Relaxed structures from a DFT study of these cases:
- a Si dangling bond (backed by three C) with Sb in place of the Si near the interface of SiO2 on the polar faces of 4H-SiC
- a Si dangling bond (backed by three C) near the interface of SiO2 on the polar faces of 4H-SiC

They can include metastable forms and reference structures, such as a clean host or a free molecule. Learned potentials proposed many of the starting structures, and made any amorphous part.

A periodic cell (C91H7O63SbSi119, charge +1, net moment 1 μB), relaxed in r2SCAN:
281
Lattice="11.0972 0 0 -0.4268 11.089 0 -0.8096 0.6209 25.9901" pbc="T T T"
C 4.061 4.633 0.499
C 4.931 1.632 0.641
C 3.171 7.623 0.62
C 7.96 1.038 0.729
C 0.972 5.299 0.721
C 6.158 6.861 0.694
C 8.276 9.025 0.695
C 10.85 0.109 0.755
C 1.886 2.379 0.753
C 10.013 3.048 0.777
C 7.033 3.887 0.771
C 9.184 6.064 0.808
C 0.183 8.286 0.796
C 5.303 9.813 0.777
C 2.317 10.557 0.751
Si 3.625 2.896 1.225
Si 2.754 5.851 1.161
Si 6.596 2.172 1.339
Si 5.739 5.128 1.285
Si 7.854 7.319 1.343
Si 4.878 8.082 1.324
Si 1.896 8.816 1.333
Si 7.034 10.318 1.261
Si 1.459 0.658 1.369
Si 0.605 3.576 1.373
Si 8.738 4.314 1.381
Si -0.225 6.583 1.427
Si 9.983 9.497 1.367
Si 4.033 11.04 1.352
Si 9.633 1.362 1.485
C 2.751 5.841 3.121
C 6.595 2.148 3.229
C 3.62 2.896 3.157
C 5.729 5.109 3.19
C 7.876 7.316 3.23
C 4.878 8.069 3.212
C 1.905 8.803 3.227
C 7.035 10.309 3.186
C 4.035 11.033 3.236
C 1.468 0.666 3.254
C 9.602 1.385 3.324
C 0.619 3.607 3.257
C 8.736 4.354 3.257
C -0.221 6.569 3.284
C 10.001 9.518 3.253
Si 3.185 1.176 3.846
Si 5.31 3.384 3.832
Si 2.341 4.124 3.812
Si 7.439 5.592 3.846
Si 4.449 6.338 3.814
Si 1.497 7.07 3.843
Si 6.592 8.568 3.828
Si 6.172 0.426 3.851
Si 0.211 1.893 3.911
Si 8.299 2.63 3.881
Si 10.446 4.842 3.883
Si 9.582 7.802 3.88
Si 3.607 9.304 3.856
Si 0.619 10.024 3.871
Si 8.727 10.748 3.889
C 6.171 0.415 5.749
C 5.314 3.379 5.739
C 2.344 4.124 5.731
C 7.443 5.594 5.743
C 4.454 6.341 5.726
C 1.494 7.072 5.746
C 6.591 8.563 5.734
C 3.185 1.171 5.755
C 0.202 1.896 5.792
C 8.299 2.63 5.767
C 10.444 4.848 5.768
C 9.586 7.805 5.769
C 3.608 9.302 5.757
C 0.622 10.028 5.772
C 8.726 10.753 5.776
Si 1.482 0.667 6.395
Si 9.58 1.394 6.38
Si 6.587 2.136 6.368
Si 3.614 2.891 6.376
Si 0.641 3.628 6.374
Si 8.729 4.36 6.366
Si 5.731 5.109 6.352
Si 2.763 5.842 6.374
Si -0.216 6.577 6.366
Si 7.866 7.325 6.357
Si 4.885 8.065 6.363
Si 1.908 8.797 6.383
Si 10.012 9.53 6.393
Si 7.016 10.276 6.388
Si 4.038 11.024 6.381
C 5.729 5.111 8.243
C 7.864 7.332 8.242
C 1.48 0.671 8.293
C 9.579 1.392 8.258
C 6.584 2.127 8.257
C 3.615 2.886 8.283
C 0.646 3.63 8.262
C 8.733 4.358 8.252
C 2.76 5.842 8.284
C -0.212 6.582 8.254
C 4.887 8.064 8.267
C 1.907 8.797 8.285
C 10.013 9.535 8.287
C 7.016 10.28 8.287
C 4.036 11.021 8.286
Si 10.041 3.106 8.849
Si 6.995 3.857 8.833
Si 9.163 6.114 8.828
Si 7.876 0.919 8.911
Si 4.886 1.653 8.93
Si 1.912 2.403 8.919
Si 4.037 4.607 8.909
Si 1.054 5.347 8.908
Si 6.164 6.831 8.885
Si 3.19 7.567 8.912
Si 0.198 8.302 8.902
Si 8.297 9.047 8.902
Si 5.311 9.785 8.916
Si 2.333 10.526 8.909
Si -0.663 11.267 8.906
C 10.054 3.096 10.717
C 6.987 3.848 10.688
C 9.16 6.119 10.691
C 7.879 0.924 10.829
C 1.91 2.413 10.832
C 4.044 4.605 10.827
C 1.054 5.346 10.839
C 6.163 6.83 10.789
C 3.192 7.57 10.836
C 0.194 8.295 10.812
C 8.295 9.046 10.804
C 5.311 9.786 10.827
C 2.329 10.531 10.81
C -0.667 11.275 10.805
C 4.884 1.652 10.864
Si 8.733 4.35 11.108
Si 1.47 0.683 11.41
Si 5.778 5.09 11.388
Si 2.774 5.841 11.441
Si -0.256 6.562 11.394
Si 7.873 7.303 11.393
Si 1.898 8.805 11.409
Si 10.008 9.548 11.404
Si 7.021 10.283 11.444
Si 9.586 1.426 11.456
Si 6.607 2.165 11.451
Si 3.605 2.894 11.495
Si 0.604 3.619 11.46
Si 4.905 8.066 11.464
Si 4.029 11.004 11.474
C 8.726 4.321 12.834
C 1.472 0.705 13.271
C 5.835 5.068 13.273
C -0.407 6.499 13.332
C 7.868 7.272 13.295
C 1.913 8.92 13.301
C 10.011 9.56 13.28
C 7.02 10.285 13.336
C 9.582 1.454 13.444
C 6.618 2.177 13.392
C 0.566 3.633 13.421
C 2.881 5.77 13.361
C 4.913 8.063 13.414
C 4.038 11.001 13.399
C 3.596 2.897 13.466
Si 7.635 5.428 13.811
Si 8.34 2.864 13.894
Si 10.162 4.747 13.88
Si 4.619 6.295 13.933
Si 9.53 7.837 13.87
Si 0.595 10.104 13.896
Si 8.722 10.784 13.949
Si 6.178 0.439 13.974
Si 3.167 1.141 13.973
Si 0.22 1.885 14.009
Si 5.351 3.409 13.98
Si 2.272 4.131 14.05
Si 6.65 8.54 13.978
Si 3.602 9.274 14.043
Sb 1.429 7.073 14.187
C 8.699 4.383 15.167
O 9.517 7.959 15.501
O 0.655 10.227 15.545
O 6.049 0.436 15.586
O 2.957 1.019 15.603
O 5.483 3.638 15.613
O 4.843 6.195 15.561
O 6.973 8.577 15.611
O 8.725 10.529 15.581
O 0.436 1.676 15.668
O 1.993 4.468 15.66
O 3.328 8.985 15.657
Si 1.528 0.557 16.245
Si 8.464 9.026 16.164
H 8.681 4.422 16.253
Si 5.202 4.94 16.541
O 2.364 6.788 16.917
H 10.387 1.767 17.111
Si 2.384 5.157 17.09
Si 3.061 8.27 17.11
Si 6.206 0.738 17.155
O 7.436 1.769 17.323
O 3.874 4.66 17.421
O 4.867 1.448 17.744
O 6.29 5.283 17.672
O 8.732 8.966 17.726
O 4.505 8.139 17.8
O 1.222 11.502 17.84
O 6.041 10.379 17.851
O 10 1.521 17.961
O 2.061 9.095 18.069
O 1.495 4.646 18.332
Si 8.59 2.148 18.395
O 8.714 3.772 18.517
Si 5.548 9.048 18.643
O 8.932 6.482 18.7
Si 8.367 7.983 18.959
O 6.752 8.052 19.047
Si 1.452 10.319 18.959
Si 4.537 2.216 19.14
O 2.978 2.635 19.232
Si 5.886 5.033 19.271
O 5.481 3.478 19.397
Si 8.699 5.074 19.489
Si 1.878 3.733 19.648
O 0.031 10.004 19.639
H 4.835 5.929 19.74
O 8.138 1.447 19.781
O 4.813 9.549 19.973
O 0.524 3.019 20.172
O 7.228 5.219 20.153
O 2.476 10.656 20.184
O 4.925 1.165 20.293
O 9.017 8.585 20.293
O 9.805 4.877 20.639
Si 4.033 10.762 20.682
Si 10.07 9.689 20.826
O 2.44 4.666 20.872
Si 8.659 1.171 21.283
Si -0.514 3.608 21.288
O 9.242 10.989 21.312
O 9.524 2.479 21.712
O 1.051 6.705 21.747
O -0.235 9.028 22.072
O 7.342 0.94 22.213
Si 1.654 5.257 22.175
O 4.519 10.664 22.222
O 0.418 4.218 22.487
Si 0.193 7.64 22.756
Si 5.619 11.522 23.071
O 9.966 6.795 23.197
O 2.535 5.519 23.505
O 5.214 1.567 23.831
O 1.142 7.919 24.044
O 8.834 4.46 24.093
O 4.104 3.7 24.217
O 9.764 2.03 24.308
O 5.084 5.987 24.308
O 3.938 8.18 24.263
O 6.68 8.243 24.273
O 2.391 10.117 24.328
O 8.708 10.374 24.326
O 6.159 10.648 24.304
O -0.001 11.233 24.326
O 2.615 1.585 24.362
Si 9.591 5.877 24.467
Si 3.681 5.177 24.603
Si 4.069 2.205 24.747
Si 5.323 7.511 24.814
Si 2.444 8.561 24.76
Si 7.317 9.667 24.831
Si 1.498 11.317 24.897
Si 9.632 11.624 24.879
Si 8.798 3.121 25.038
O 7.446 2.138 25.321
O -0.092 5.663 25.28
O 8.551 6.764 25.35
H 0.995 3.011 25.647
H 6.255 4.496 25.666
H -0.646 8.86 25.691
H 4.461 10.445 25.674

A periodic cell (C91H7O63SbSi119, charge +1, net moment 1 μB), relaxed in HSE06:
281
Lattice="11.0972 0 0 -0.4268 11.089 0 -0.8096 0.6209 25.9901" pbc="T T T"
C 4.06 4.634 0.514
C 3.168 7.625 0.638
C 7.964 1.047 0.745
C 4.935 1.634 0.66
C 0.97 5.3 0.735
C 6.155 6.864 0.715
C 8.273 9.032 0.714
C 10.851 0.114 0.781
C 1.888 2.381 0.775
C 10.015 3.051 0.805
C 7.033 3.891 0.792
C 9.185 6.068 0.817
C 0.183 8.29 0.818
C 5.306 9.818 0.794
C 2.318 10.561 0.774
Si 3.628 2.898 1.242
Si 2.752 5.852 1.179
Si 5.736 5.13 1.302
Si 4.876 8.086 1.341
Si 7.035 10.327 1.281
Si 1.46 0.662 1.392
Si 6.598 2.176 1.361
Si 0.608 3.579 1.397
Si 8.738 4.32 1.401
Si -0.225 6.585 1.447
Si 7.854 7.322 1.357
Si 1.896 8.819 1.354
Si 9.982 9.5 1.387
Si 4.035 11.043 1.371
Si 9.634 1.365 1.51
C 2.752 5.843 3.134
C 6.596 2.151 3.247
C 3.622 2.899 3.171
C 5.729 5.112 3.204
C 7.877 7.32 3.242
C 4.878 8.073 3.226
C 1.906 8.805 3.243
C 7.036 10.313 3.201
C 1.47 0.668 3.273
C 9.604 1.388 3.345
C 0.621 3.609 3.275
C 8.737 4.358 3.274
C -0.22 6.572 3.301
C 10.001 9.521 3.27
C 4.036 11.036 3.251
Si 5.311 3.387 3.845
Si 2.343 4.126 3.825
Si 4.449 6.341 3.826
Si 6.593 8.572 3.838
Si 6.173 0.429 3.865
Si 3.187 1.179 3.86
Si 0.213 1.896 3.927
Si 8.3 2.634 3.894
Si 10.447 4.844 3.897
Si 7.439 5.595 3.857
Si 1.499 7.072 3.855
Si 9.583 7.804 3.893
Si 3.608 9.307 3.869
Si 0.62 10.026 3.885
Si 8.727 10.75 3.904
C 5.315 3.381 5.748
C 2.346 4.126 5.739
C 4.455 6.344 5.733
C 6.592 8.565 5.741
C 6.172 0.416 5.759
C 3.186 1.173 5.764
C 0.204 1.898 5.803
C 8.3 2.632 5.777
C 10.445 4.85 5.778
C 7.444 5.596 5.751
C 1.496 7.074 5.755
C 9.587 7.807 5.778
C 3.609 9.304 5.766
C 0.623 10.029 5.782
C 8.727 10.754 5.787
Si 1.485 0.669 6.402
Si 9.581 1.396 6.384
Si 6.588 2.138 6.374
Si 3.616 2.893 6.383
Si 0.644 3.63 6.38
Si 8.73 4.362 6.371
Si 5.731 5.111 6.356
Si 2.765 5.844 6.381
Si -0.213 6.579 6.371
Si 7.866 7.328 6.361
Si 4.886 8.067 6.368
Si 1.909 8.799 6.389
Si 10.013 9.531 6.4
Si 7.017 10.278 6.394
Si 4.039 11.027 6.387
C 5.73 5.113 8.243
C 7.865 7.334 8.243
C 1.482 0.673 8.296
C 9.58 1.392 8.26
C 6.585 2.127 8.259
C 3.617 2.887 8.285
C 0.649 3.632 8.263
C 8.735 4.359 8.255
C 2.763 5.843 8.287
C -0.209 6.584 8.255
C 4.888 8.066 8.269
C 1.909 8.799 8.288
C 10.015 9.536 8.29
C 7.017 10.281 8.289
C 4.038 11.023 8.288
Si 10.044 3.106 8.845
Si 6.995 3.858 8.828
Si 9.165 6.117 8.823
Si 7.877 0.92 8.911
Si 4.888 1.654 8.931
Si 1.914 2.404 8.919
Si 4.04 4.608 8.908
Si 1.056 5.348 8.909
Si 6.166 6.832 8.883
Si 3.192 7.568 8.912
Si 0.2 8.303 8.901
Si 8.298 9.048 8.9
Si 5.312 9.787 8.916
Si 2.335 10.527 8.909
Si -0.662 11.269 8.905
C 10.058 3.094 10.709
C 6.988 3.847 10.68
C 9.163 6.121 10.682
C 7.882 0.925 10.825
C 1.912 2.415 10.828
C 4.047 4.605 10.821
C 1.057 5.346 10.835
C 6.164 6.831 10.783
C 3.195 7.57 10.831
C 0.196 8.295 10.808
C 8.296 9.046 10.799
C 5.313 9.787 10.823
C 2.332 10.532 10.806
C -0.666 11.276 10.8
C 4.886 1.653 10.861
Si 8.735 4.35 11.087
Si 1.472 0.684 11.4
Si 6.609 2.166 11.444
Si 5.781 5.09 11.378
Si 2.778 5.84 11.43
Si -0.256 6.561 11.385
Si 7.876 7.303 11.382
Si 1.901 8.806 11.399
Si 10.01 9.548 11.393
Si 7.023 10.285 11.435
Si 9.589 1.427 11.45
Si 3.608 2.895 11.49
Si 0.606 3.619 11.453
Si 4.907 8.067 11.457
Si 4.032 11.005 11.47
C 8.731 4.32 12.812
C 1.474 0.705 13.259
C 5.841 5.069 13.258
C 2.886 5.769 13.348
C -0.4 6.498 13.319
C 7.872 7.269 13.28
C 1.915 8.919 13.29
C 10.014 9.559 13.265
C 7.022 10.285 13.325
C 9.583 1.453 13.432
C 6.621 2.179 13.379
C 0.567 3.632 13.41
C 4.917 8.064 13.402
C 4.04 11.001 13.393
C 3.597 2.898 13.457
Si 7.642 5.425 13.789
Si 8.344 2.866 13.872
Si 10.163 4.745 13.859
Si 4.626 6.295 13.918
Si 9.533 7.835 13.851
Si 0.596 10.104 13.881
Si 8.724 10.781 13.934
Si 6.181 0.442 13.965
Si 3.167 1.141 13.962
Si 0.22 1.883 13.996
Si 5.355 3.412 13.965
Si 2.272 4.132 14.036
Si 6.657 8.539 13.96
Si 3.604 9.273 14.032
Sb 1.436 7.07 14.145
C 8.702 4.382 15.136
O 4.852 6.195 15.542
O 9.525 7.954 15.48
O 0.654 10.226 15.524
O 6.06 0.45 15.577
O 2.95 1.018 15.588
O 5.488 3.646 15.594
O 1.983 4.481 15.64
O 6.983 8.57 15.587
O 3.324 8.981 15.642
O 8.73 10.517 15.562
O 0.434 1.671 15.653
Si 8.47 9.015 16.141
Si 1.524 0.551 16.228
H 8.685 4.42 16.221
Si 5.2 4.942 16.522
O 2.362 6.794 16.886
Si 6.203 0.744 17.147
H 10.383 1.782 17.096
Si 2.381 5.167 17.068
Si 3.053 8.273 17.096
O 7.437 1.761 17.333
O 3.869 4.665 17.391
O 4.868 1.46 17.732
O 6.279 5.279 17.661
O 8.73 8.946 17.702
O 4.489 8.156 17.8
O 6.023 10.383 17.839
O 1.216 11.486 17.822
O 10.002 1.543 17.947
O 2.044 9.085 18.053
O 1.503 4.665 18.319
Si 8.593 2.153 18.395
O 8.702 3.776 18.511
Si 5.541 9.056 18.638
O 8.922 6.479 18.71
Si 8.361 7.982 18.946
Si 1.449 10.311 18.946
O 6.747 8.062 19.031
Si 4.524 2.222 19.125
O 2.969 2.646 19.214
Si 5.871 5.034 19.257
O 5.463 3.483 19.39
Si 8.682 5.07 19.491
Si 1.878 3.75 19.633
O 0.037 10.003 19.645
H 4.821 5.934 19.723
O 8.161 1.456 19.785
O 4.826 9.558 19.976
O 7.209 5.216 20.143
O 0.523 3.042 20.152
O 2.482 10.643 20.163
O 4.906 1.17 20.275
O 9.013 8.593 20.272
O 9.778 4.859 20.647
Si 4.032 10.767 20.673
Si 10.069 9.68 20.822
O 2.442 4.674 20.862
Si 8.671 1.166 21.286
Si -0.511 3.605 21.282
O 9.238 10.974 21.313
O 9.554 2.458 21.72
O 1.057 6.699 21.762
O -0.247 9.005 22.066
O 7.346 0.946 22.209
Si 1.663 5.25 22.173
O 4.521 10.686 22.212
O 0.427 4.212 22.473
Si 0.197 7.631 22.768
Si 5.623 11.531 23.068
O 9.978 6.785 23.224
O 2.542 5.496 23.506
O 5.22 1.567 23.843
O 1.15 7.923 24.047
O 8.836 4.461 24.13
O 4.121 3.7 24.243
O 9.755 2.031 24.336
O 5.078 5.996 24.328
O 3.935 8.187 24.288
O 6.677 8.248 24.305
O 6.166 10.65 24.295
O 2.626 1.586 24.387
O 2.382 10.12 24.352
O 8.711 10.379 24.359
O 0 11.25 24.354
Si 9.594 5.876 24.495
Si 3.683 5.175 24.616
Si 4.08 2.204 24.764
Si 5.318 7.517 24.837
Si 2.441 8.566 24.778
Si 7.314 9.676 24.848
Si 1.499 11.325 24.921
Si 9.632 11.63 24.907
Si 8.798 3.121 25.07
O -0.095 5.668 25.314
O 7.447 2.143 25.36
O 8.558 6.764 25.377
H 0.995 3.01 25.671
H 6.254 4.499 25.687
H -0.646 8.866 25.714
H 4.467 10.45 25.692

A periodic cell (C91H7O63SbSi119), relaxed in HSE06:
281
Lattice="11.0972 0 0 -0.4268 11.089 0 -0.8096 0.6209 25.9901" pbc="T T T"
C 4.055 4.635 0.515
C 3.163 7.625 0.639
C 7.96 1.048 0.743
C 4.932 1.634 0.658
C 0.965 5.301 0.734
C 6.151 6.864 0.714
C 8.269 9.032 0.713
C 10.847 0.114 0.78
C 1.883 2.382 0.773
C 10.01 3.053 0.804
C 7.028 3.891 0.79
C 9.18 6.069 0.815
C 0.178 8.291 0.816
C 5.301 9.818 0.792
C 2.314 10.562 0.772
Si 3.624 2.898 1.244
Si 2.747 5.852 1.182
Si 5.732 5.13 1.304
Si 4.871 8.087 1.342
Si 7.03 10.328 1.282
Si 1.455 0.662 1.394
Si 6.593 2.176 1.362
Si 0.603 3.58 1.398
Si 8.733 4.321 1.401
Si -0.23 6.585 1.447
Si 7.849 7.322 1.359
Si 1.89 8.819 1.355
Si 9.977 9.501 1.389
Si 4.031 11.044 1.372
Si 9.629 1.366 1.511
C 2.746 5.843 3.131
C 6.59 2.152 3.245
C 3.616 2.898 3.169
C 5.722 5.112 3.202
C 7.871 7.32 3.24
C 4.872 8.073 3.224
C 1.9 8.806 3.24
C 7.03 10.313 3.199
C 4.03 11.036 3.249
C 1.464 0.668 3.27
C 9.598 1.388 3.343
C 0.615 3.609 3.273
C 8.731 4.358 3.271
C -0.226 6.572 3.298
C 9.995 9.521 3.268
Si 5.305 3.387 3.848
Si 2.337 4.126 3.827
Si 4.442 6.342 3.828
Si 6.586 8.572 3.84
Si 6.166 0.429 3.867
Si 3.181 1.179 3.862
Si 0.206 1.896 3.928
Si 8.294 2.633 3.896
Si 10.441 4.844 3.898
Si 7.433 5.595 3.859
Si 1.493 7.072 3.857
Si 9.577 7.804 3.894
Si 3.601 9.307 3.871
Si 0.614 10.026 3.887
Si 8.721 10.75 3.906
C 5.308 3.38 5.745
C 2.339 4.126 5.736
C 7.437 5.596 5.747
C 4.447 6.344 5.73
C 6.584 8.566 5.737
C 6.165 0.416 5.755
C 3.179 1.173 5.762
C 0.197 1.898 5.799
C 8.292 2.632 5.773
C 10.438 4.85 5.774
C 1.489 7.074 5.751
C 9.579 7.807 5.774
C 3.601 9.304 5.763
C 0.616 10.029 5.779
C 8.719 10.754 5.784
Si 1.477 0.669 6.406
Si 9.574 1.395 6.387
Si 6.58 2.137 6.377
Si 3.608 2.893 6.387
Si 0.636 3.63 6.383
Si 8.723 4.361 6.373
Si 5.723 5.111 6.359
Si 2.757 5.845 6.386
Si -0.221 6.579 6.375
Si 7.858 7.328 6.362
Si 4.878 8.067 6.372
Si 1.902 8.798 6.394
Si 10.006 9.531 6.403
Si 7.009 10.277 6.397
Si 4.032 11.026 6.391
C 8.726 4.358 8.248
C 5.72 5.113 8.239
C -0.217 6.584 8.25
C 7.854 7.334 8.235
C 1.474 0.672 8.292
C 9.572 1.392 8.257
C 6.576 2.126 8.256
C 3.609 2.886 8.282
C 0.641 3.632 8.259
C 2.753 5.843 8.282
C 4.878 8.065 8.265
C 1.901 8.798 8.283
C 10.007 9.536 8.285
C 7.008 10.281 8.286
C 4.029 11.021 8.285
Si 10.037 3.107 8.848
Si 6.985 3.858 8.829
Si 9.155 6.116 8.823
Si 7.869 0.919 8.913
Si 4.878 1.652 8.935
Si 1.905 2.404 8.923
Si 4.028 4.609 8.915
Si 1.048 5.349 8.917
Si 6.156 6.832 8.884
Si 3.181 7.567 8.922
Si 0.193 8.301 8.908
Si 8.29 9.047 8.902
Si 5.302 9.784 8.92
Si 2.327 10.525 8.916
Si -0.669 11.268 8.907
C 10.05 3.095 10.707
C 6.976 3.846 10.675
C 9.152 6.121 10.667
C 7.874 0.923 10.821
C 1.903 2.414 10.826
C 4.032 4.608 10.816
C 1.046 5.347 10.827
C 6.153 6.83 10.777
C 3.183 7.568 10.828
C 0.188 8.295 10.799
C 8.287 9.045 10.793
C 5.303 9.784 10.822
C 2.322 10.528 10.801
C -0.674 11.276 10.796
C 4.876 1.65 10.859
Si 8.725 4.354 11.082
Si 1.466 0.681 11.401
Si 6.601 2.164 11.442
Si 5.764 5.09 11.377
Si -0.266 6.562 11.403
Si 7.867 7.298 11.377
Si 1.89 8.8 11.43
Si 10.005 9.544 11.391
Si 7.013 10.281 11.435
Si 9.582 1.428 11.45
Si 3.599 2.9 11.491
Si 0.599 3.626 11.458
Si 2.758 5.844 11.465
Si 4.891 8.06 11.462
Si 4.018 11 11.474
C 8.719 4.32 12.804
C 1.465 0.704 13.258
C 5.824 5.07 13.256
C 2.845 5.794 13.347
C -0.398 6.508 13.279
C 7.857 7.27 13.271
C 1.895 8.89 13.287
C 10.005 9.559 13.259
C 7.012 10.281 13.322
C 9.577 1.454 13.427
C 6.616 2.173 13.371
C 0.56 3.637 13.415
C 4.904 8.055 13.403
C 4.029 10.991 13.397
C 3.589 2.9 13.451
Si 10.159 4.775 13.836
Si 7.628 5.427 13.778
Si 9.535 7.818 13.824
Si 8.339 2.872 13.865
Si 5.349 3.407 13.949
Si 4.577 6.283 13.914
Si 0.604 10.085 13.871
Si 8.72 10.777 13.923
Si 6.171 0.436 13.96
Si 3.16 1.141 13.954
Si 0.216 1.887 13.992
Si 2.271 4.161 14.035
Si 6.641 8.531 13.954
Si 3.568 9.246 14.029
Sb 1.375 7.079 14.34
C 8.696 4.393 15.123
O 4.817 6.156 15.545
O 9.507 7.942 15.457
O 0.649 10.228 15.52
O 6.068 0.45 15.578
O 2.949 1.021 15.584
O 5.513 3.62 15.58
O 6.973 8.571 15.585
O 8.723 10.516 15.553
O 0.427 1.669 15.653
O 2.035 4.457 15.663
O 3.339 8.948 15.654
Si 8.469 9.008 16.117
Si 1.524 0.55 16.214
H 8.678 4.435 16.207
Si 5.205 4.906 16.511
Si 6.224 0.754 17.142
H 10.399 1.765 17.089
Si 2.428 5.121 17.101
O 2.475 6.739 17.098
Si 3.089 8.248 17.117
O 7.453 1.78 17.324
O 3.907 4.565 17.411
O 6.292 5.266 17.643
O 4.891 1.465 17.742
O 8.751 8.944 17.68
O 4.542 8.198 17.8
O 1.227 11.491 17.813
O 10.019 1.543 17.947
O 6.073 10.413 17.862
O 2.078 9.091 18.057
O 1.524 4.584 18.326
Si 8.611 2.158 18.385
O 8.725 3.779 18.506
Si 5.588 9.078 18.643
O 8.957 6.481 18.703
Si 8.397 7.987 18.927
Si 1.483 10.32 18.931
O 6.787 8.074 19.04
Si 4.561 2.219 19.142
Si 5.888 5.035 19.238
O 3.001 2.607 19.283
O 5.493 3.484 19.415
Si 8.703 5.074 19.48
Si 1.895 3.71 19.655
H 4.839 5.938 19.702
O 0.078 10.024 19.659
O 8.176 1.464 19.78
O 4.879 9.561 19.995
O 7.228 5.231 20.124
O 2.524 10.658 20.147
O 0.538 3.008 20.188
O 4.97 1.165 20.284
O 9.059 8.595 20.252
O 9.793 4.851 20.642
Si 4.067 10.768 20.669
Si -1 9.69 20.813
O 2.441 4.66 20.878
Si 8.677 1.165 21.28
Si -0.507 3.597 21.29
O 9.248 10.975 21.307
O 9.55 2.458 21.733
O 1.056 6.697 21.766
O -0.238 9.012 22.071
O 7.354 0.939 22.207
Si 1.659 5.247 22.178
O 4.521 10.687 22.221
O 0.42 4.215 22.486
Si 0.196 7.633 22.766
Si 5.627 11.534 23.067
O 9.974 6.79 23.223
O 2.535 5.498 23.514
O 5.225 1.574 23.841
O 8.832 4.463 24.129
O 1.145 7.92 24.051
O 4.117 3.702 24.244
O 9.753 2.033 24.34
O 5.073 5.997 24.328
O 3.93 8.187 24.288
O 6.67 8.252 24.305
O 6.167 10.658 24.299
O 2.628 1.582 24.383
O 2.375 10.118 24.352
O 8.71 10.379 24.36
O -0.003 11.255 24.354
Si 9.59 5.878 24.493
Si 3.678 5.176 24.62
Si 4.081 2.205 24.763
Si 5.313 7.518 24.839
Si 2.435 8.565 24.781
Si 7.311 9.678 24.85
Si 1.496 11.325 24.922
Si 9.629 11.632 24.909
Si 8.794 3.124 25.071
O -0.1 5.67 25.313
O 7.443 2.147 25.358
O 8.552 6.765 25.373
H 0.991 3.01 25.669
H 6.249 4.5 25.686
H -0.651 8.867 25.712
H 4.462 10.449 25.69
